Relaxed structures: amorphous Si94Al6 oxynitride with 9% N

A learned potential made each cell by melting and quenching, and set its density. DFT then relaxed only the atoms.

A cell of the glass (AlN5O48Si27), relaxed in r2SCAN:
81
Lattice="10.5295 0 0 0 10.5295 0 0 0 10.5295" pbc="T T T"
Si 7.655 1.375 0.106
O 4.473 9.653 0.182
Si 0.131 7.766 0.271
O 0.504 3.624 0.706
O 8.611 4.777 0.791
O 0.683 9.149 0.924
O 6.63 0.54 1.037
O 8.824 2.197 1.048
Si 7.016 4.998 1.062
Si 2.177 4.036 1.296
Si 9.548 3.646 1.472
Si 5.292 10.179 1.47
N 3.089 2.774 1.562
O 10.474 6.75 1.563
O 6.609 6.396 1.703
O 6.598 3.739 2.03
O 1.944 5.27 2.278
O 5.72 8.865 2.335
O 4.345 0.537 2.407
O 1.657 0.608 2.405
Si 1.094 9.641 2.427
Si 3.04 1.501 2.603
Si 0.55 5.889 2.83
Si 6.606 7.602 2.772
O 8.14 8.142 2.814
O 2.266 8.683 3.013
N 10.036 4.411 3.065
O 10.321 9.496 3.416
Si 6.409 3.67 3.65
O 7.993 0.152 3.715
Si 8.776 9.254 3.793
O 5.061 4.458 3.982
O 3.536 6.554 4.032
O 0.99 6.788 4.145
O 3.051 1.953 4.183
O 6.088 6.944 4.174
O 6.497 2.188 4.327
O 7.648 4.5 4.315
Si 2.445 7.704 4.287
Si 9.17 3.97 4.501
O 9.086 2.345 4.638
Si 4.889 5.94 4.621
Si 7.817 1.334 4.804
O 8.392 8.717 5.278
O 3.041 8.588 5.539
Si 3.007 1.836 5.772
O 5.769 9.275 5.891
O 9.655 4.47 5.985
O 1.421 1.656 6.223
O 4.77 5.659 6.216
O 3.807 0.523 6.28
Si 7.323 9.399 6.308
N 7.794 0.58 6.396
O 3.396 3.302 6.435
Si 4.182 9.433 6.509
Si 4.044 4.586 7.199
Si 9.291 4.028 7.503
Si 0.623 1.532 7.588
O 9.523 2.315 7.602
O 10.339 0.132 7.711
O 7.928 8.848 7.727
Si 8.776 0.685 7.81
O 7.754 4.25 7.914
O 2.94 5.502 8.045
N 4.239 8.937 8.052
O 5.159 3.899 8.156
O 10.359 4.586 8.542
O 1.345 2.239 8.812
Si 6.541 3.892 8.963
N 8.217 0.239 9.41
Si 7.948 8.979 9.363
Al 1.014 3.783 9.485
Si 2.703 6.287 9.491
Si 4.791 8.558 9.524
O 6.94 2.498 9.685
O 1.279 7.082 9.791
O 6.493 8.421 9.815
O 3.993 7.104 9.991
O 9.232 8.143 10.027
O 6.342 4.976 10.134
O 2.375 4.769 10.273

A cell of the glass (Al2N4O47Si25), relaxed in r2SCAN:
78
Lattice="10.3696 0 0 0 10.3696 0 0 0 10.3696" pbc="T T T"
Si 6.609 3.057 0.107
O 1.406 0.522 0.22
O 1.693 7.172 0.247
O 5.598 4.243 0.569
Si 0.24 6.545 0.6
Si 3.127 7.738 0.685
O 4.001 6.441 1.168
O 9.793 7.852 1.215
Si 8.353 8.603 1.265
O 6.896 1.983 1.364
Si 2.176 0.121 1.613
O 2.974 9.064 1.643
Si 4.77 5.094 1.683
O 0.456 5.5 1.838
O 7.31 7.561 1.871
O 3.094 1.423 2.028
O 8.263 10.071 2.085
O 3.764 4.017 2.339
Si 7.316 0.955 2.557
O 5.815 5.596 2.812
Si 2.95 2.768 2.943
O 1.387 3.217 2.921
O 1.217 10.194 2.906
Si 6.512 7.016 3.137
Si 0.615 4.627 3.162
O 6.017 0.383 3.36
O 5.333 8.128 3.37
O 9.488 4.184 3.619
O 8.291 1.861 3.703
Si 5.154 9.56 4.135
O 7.627 6.74 4.288
O 3.579 10.025 4.289
O 1.306 5.442 4.369
Si 1.927 9.934 4.382
O 3.419 2.475 4.484
Si 8.609 3.291 4.588
Al 9.679 0.823 4.93
O 1.595 8.529 5.101
O 1.002 0.647 5.181
O 7.551 4.247 5.308
O 8.396 10.22 5.399
N 5.895 9.173 5.639
O 9.553 2.447 5.734
O 3.514 4.806 5.737
Si 7.642 5.894 5.694
O 3.821 7.424 5.799
Si 3.278 3.201 5.947
Si 1.9 5.199 5.884
O 6.217 6.353 6.325
N 1.609 3.542 6.382
Si 5.318 7.694 6.371
Si 2.341 7.845 6.386
Si 7.118 10.128 6.377
O 8.891 6.153 6.642
O 6.459 1.214 6.789
N 1.452 6.479 6.905
O 4.208 2.511 7.07
Si 0.29 2.799 7.07
O 2.684 8.968 7.526
O 7.661 9.508 7.743
Si 5.297 1.594 7.875
O 9.641 3.716 7.916
Al 10.132 6.591 7.852
O 5.201 8.1 7.913
O 0.777 1.566 8.017
O 4.529 0.276 8.422
O 9.893 8.247 8.381
Si 4.046 9.103 8.418
Si 8.787 9.285 8.866
O 5.941 2.327 9.181
O 9.423 0.331 9.411
Si 9.523 4.039 9.533
Si 0.339 1.284 9.593
N 10.025 5.67 9.606
O 3.834 8.5 9.858
O 8.003 3.753 10.052
O 7.88 8.828 10.127
O 0.013 2.772 10.203

A cell of the glass (AlN5O48Si27), relaxed in r2SCAN:
81
Lattice="10.5295 0 0 0 10.5295 0 0 0 10.5295" pbc="T T T"
O 6.519 2.748 0.467
Si 6.863 4.36 0.498
O 6.418 0.001 0.633
Si 10.036 0.62 0.555
O 0.446 1.916 0.612
O 8.477 4.288 0.629
Si 2.01 2.255 0.833
Si 9.451 5.525 0.967
O 2.6 9.128 1.286
O 8.524 6.704 1.626
O 2.791 1.088 1.677
O 2.127 3.523 1.764
O 6.372 5.253 1.8
O 6.273 7.997 1.798
Si 6.183 9.621 1.961
O 9.661 0.186 2.054
O 0.001 5.164 2.132
Si 7.042 6.657 2.333
Si 3.164 10.193 2.349
O 4.744 10.026 2.525
O 7.286 10.047 3.042
Al 2.515 3.608 3.405
Si 8.837 10.269 3.35
O 3.649 4.85 3.521
Si 10.285 4.872 3.699
O 9.336 3.571 3.8
O 9.494 8.872 3.807
O 2.57 9.922 3.822
O 7.181 6.657 3.986
O 8.871 0.951 4.421
O 9.837 6.229 4.413
O 1.096 4.339 4.527
O 2.467 2.394 4.685
O 4.821 6.794 4.756
Si 10.095 7.771 4.815
Si 4.206 5.308 4.916
O 1.168 7.987 4.935
Si 9.075 2.456 4.96
Si 1.964 9.376 5.202
Si 6.295 7.081 5.318
O 5.327 4.18 5.356
O 7.754 3.038 5.646
Si 1.427 3.085 5.714
O 6.627 8.615 5.73
O 0.889 10.463 5.696
N 10.424 2.329 6.036
O 3.058 5.538 6.045
Si 6.272 3.186 6.229
O 9.327 7.977 6.206
O 5.765 1.658 6.429
O 2.968 9.167 6.455
Si 0.165 0.799 6.84
N 6.177 6.673 7.149
N 2.205 3.419 7.262
Si 6.403 8.413 7.367
O 9.531 10.367 7.425
Si 2.75 5.039 7.549
O 6.372 3.939 7.646
Si 9.271 8.763 7.607
Si 5.41 0.817 7.781
N 5.253 9.588 7.833
Si 3.534 9.788 7.848
N 3.712 0.977 7.965
O 1.12 1.132 8.099
Si 5.772 5.328 8.224
O 1.548 5.913 8.219
O 7.772 8.68 8.205
Si 2.449 2.058 8.322
O 4.135 5.179 8.39
O 10.346 7.962 8.502
O 6.481 1.284 8.883
O 2.681 9.286 9.12
Si 0.605 6.748 9.238
O 6.368 5.272 9.752
O 2.61 2.517 9.871
O 10.104 5.824 10.056
O 8.655 1.052 10.338
Si 7.039 1.294 10.394
O 1.464 7.449 10.394
Si 1.774 9.022 10.444
O 0.422 9.947 10.45

A cell of the glass (Al2N4O47Si25), relaxed in r2SCAN:
78
Lattice="10.3696 0 0 0 10.3696 0 0 0 10.3696" pbc="T T T"
O 4.012 4.687 0.034
Si 8.133 4.32 0.056
Al 8.426 9.843 0.08
O 1.974 0.421 0.193
N 5.578 2.432 0.211
O 6.616 4.886 0.183
O 8.694 7.982 0.268
O 1.63 8.132 0.511
O 9.175 5.459 0.603
Si 5.303 4.09 0.741
N 8.286 2.859 0.982
Si 6.936 1.813 1.073
Si 9.736 1.912 1.227
O 9.21 0.386 1.27
Si 2.057 9.511 1.265
Si 8.806 6.78 1.489
O 3.597 9.371 1.785
O 7.401 6.487 2.198
N 5.246 4.451 2.421
O 6.802 1.235 2.519
O 0.337 2.154 2.489
O 9.904 7.317 2.51
O 1.047 9.523 2.548
O 5.059 7.278 2.699
Si 6.005 5.963 2.875
Si 4.363 8.706 3.081
O 2.605 3.141 3.49
Si 0.16 8.489 3.501
O 5.437 9.782 3.624
Si 1.087 2.717 3.813
Al 4.279 3.49 3.764
Si 6.104 0.851 3.936
O 9.209 9.281 4.083
O 3.32 8.403 4.215
O 5.137 2.076 4.316
O 0.138 3.987 4.332
O 6.439 5.634 4.415
O 1.014 7.844 4.682
O 7.328 0.617 4.979
N 0.914 1.946 5.406
O 4.217 4.742 5.409
Si 8.432 9.856 5.391
Si 2.457 8.352 5.585
Si 5.838 5.237 5.841
Si 0.223 3.467 5.884
O 7.56 8.667 6.116
O 1.63 9.691 6.127
O 2.629 6.798 6.291
O 9.522 0.152 6.384
Si 0.736 0.591 6.465
O 1.421 4.425 6.514
Si 2.849 5.229 6.453
O 3.882 9 6.545
O 6.67 4.073 6.586
O 9.174 3.25 6.667
O 5.946 6.551 6.747
Si 6.888 7.765 7.274
Si 7.769 3.325 7.528
O 3.59 4.756 7.817
O 1.122 1.062 8.017
Si 4.354 9.142 8.047
O 6.891 2.012 8.093
O 8.167 7.161 8.125
O 5.884 8.56 8.271
O 4.711 0.356 8.65
O 0.432 7.637 8.672
O 8.317 4.098 8.836
Si 9.269 8.014 8.939
O 3.216 8.289 8.912
O 9.011 9.59 8.863
Si 5.88 1.341 9.21
Si 2.906 4.518 9.273
O 2.368 2.979 9.366
Si 1.893 7.47 9.435
Si 1.461 1.608 9.506
O 1.98 5.842 9.488
O 0.125 2.195 10.199
O 6.942 0.486 10.299

A cell of the glass (AlN5O46Si26), relaxed in r2SCAN:
78
Lattice="10.3971 0 0 0 10.3971 0 0 0 10.3971" pbc="T T T"
Si 4.689 10.34 0.155
O 0.742 5.317 0.325
O 9.619 3.021 0.399
O 3.112 0.373 0.452
N 1.294 8.372 0.645
Si 6.545 5.827 0.979
O 0.043 0.354 1.276
O 5.785 10.358 1.326
Si 10.31 2.006 1.494
O 1.428 2.56 1.489
O 5.372 4.99 1.632
Si 0.246 9.188 1.802
O 9.148 8.527 1.954
O 7.544 6.402 2.114
O 2.897 4.695 2.2
Si 2.43 3.179 2.579
Si 4.253 5.423 2.738
O 3.673 2.134 2.767
O 9.491 2.22 2.877
Si 8.111 7.691 2.876
Si 6.223 10.2 2.893
O 4.244 7.026 2.976
O 6.698 8.583 3.16
O 7.55 0.611 3.267
O 0.968 9.073 3.261
N 4.822 10.159 3.834
O 1.536 3.312 3.922
Si 8.817 1.314 4.039
Al 4.947 8.236 4.045
Si 3.783 1.137 4.1
O 4.671 4.621 4.055
O 8.823 7.273 4.25
O 2.24 0.679 4.28
O 9.952 0.303 4.619
Si 1.053 10.033 4.591
O 0.223 5.397 4.821
O 4.192 2.265 5.225
Si 1.233 4.177 5.24
O 8.209 2.12 5.283
Si 9.232 6.099 5.31
Si 4.194 3.883 5.4
O 7.911 5.148 5.446
O 5.308 7.484 5.538
O 2.729 4.497 5.834
O 1.496 9.374 6.008
O 0.382 3.362 6.326
O 5.356 4.306 6.414
Si 6.88 4.771 6.676
O 9.582 6.791 6.73
Si 7.935 2.016 6.898
N 4.009 10.282 6.921
O 6.708 0.991 7.101
Si 5.618 7.509 7.098
O 1.599 1.25 7.214
Si 2.395 10.215 7.168
O 7.535 3.498 7.422
Si 5.49 0.005 7.621
O 9.35 1.653 7.646
Si 0.459 2.306 7.551
N 6.7 6.21 7.593
O 6.244 8.912 7.622
O 4.293 7.226 8.042
Si 9.791 6.535 8.297
O 9.615 4.954 8.681
O 1.948 9.585 8.662
O 0.864 6.996 8.774
O 0.916 3.097 8.91
O 5.382 0.458 9.235
Si 7.227 6.414 9.182
O 8.617 7.275 9.162
Si 4.373 7.231 9.645
Si 0.011 4.096 9.83
O 7.451 5.123 10.213
O 3.064 6.464 10.218
N 5.937 6.997 10.23
O 3.993 8.777 10.205
Si 2.355 9.453 10.184
Si 1.452 6.732 10.27

A cell of the glass (Al3N5O47Si25), relaxed in r2SCAN:
80
Lattice="10.4336 0 0 0 10.4336 0 0 0 10.4336" pbc="T T T"
O 5.136 7.052 0.297
Si 5.112 5.432 0.577
O 3.615 9.086 0.608
O 3.537 4.991 0.703
O 1.026 5.729 0.717
Si 10.163 6.706 0.822
Si 2.596 10.231 1.169
O 8.827 3.059 1.392
O 8.909 5.91 1.398
O 6.177 10.325 1.401
O 3.144 1.232 1.567
O 6.122 5.014 1.72
O 0.14 7.813 1.934
Al 7.558 5.661 2.361
O 1.982 9.587 2.54
O 6.877 2.049 2.827
Si 6.253 0.527 2.872
Si 8.362 2.618 2.868
O 4.394 3.463 3.043
Al 3.62 1.866 3.112
Si 0.898 8.56 3.105
O 6.961 6.952 3.326
O 7.449 10.05 3.547
O 4.849 0.659 3.608
O 9.242 1.52 3.73
O 8.355 4.12 3.674
O 10.179 9.43 3.863
O 1.704 7.448 4.054
O 2.254 2.419 4.167
Si 8.912 10.379 4.162
O 4.39 7.292 4.399
Si 4.57 4.111 4.455
Si 5.964 6.807 4.547
O 0.35 4.256 4.578
O 2.992 5.006 4.735
O 5.723 5.183 4.813
Si 2.918 6.782 4.869
Si 1.783 3.655 5.023
Si 9.262 4.429 5.063
O 4.565 2.893 5.513
O 9.046 5.974 5.512
O 8.602 10.043 5.73
N 6.841 7.525 5.862
O 8.775 3.5 6.304
O 2.702 7.08 6.441
Si 7.604 8.986 6.411
O 1.709 3.542 6.617
Si 8.062 6.606 6.648
O 4.564 0.716 7.038
Si 4.888 2.304 6.996
O 6.615 9.816 7.298
O 8.627 8.009 7.403
N 6.263 3.264 7.492
O 4.625 5.718 7.508
Si 7.856 3.813 7.649
O 7.716 5.461 7.695
Si 3.611 6.988 7.79
Si 5.16 9.952 7.997
Si 2.204 3.115 8.122
N 3.891 3.121 8.118
Si 5.093 4.33 8.266
N 4.371 8.469 8.317
O 1.575 1.655 8.4
O 10.186 10.057 8.541
O 8.625 3.448 9.023
Al 9.184 8.747 9.079
O 1.765 4.267 9.166
Si 0.645 0.688 9.332
N 2.845 6.804 9.317
O 5.446 0.162 9.433
O 5.686 4.69 9.69
O 9.894 7.4 9.844
O 7.763 9.309 9.897
Si 3.997 7.957 9.989
O 7.499 1.485 10.236
O 10.161 1.695 10.197
Si 2.27 5.429 10.192
Si 8.766 2.447 10.303
Si 6.779 0.046 10.356
O 1.528 10.315 10.402
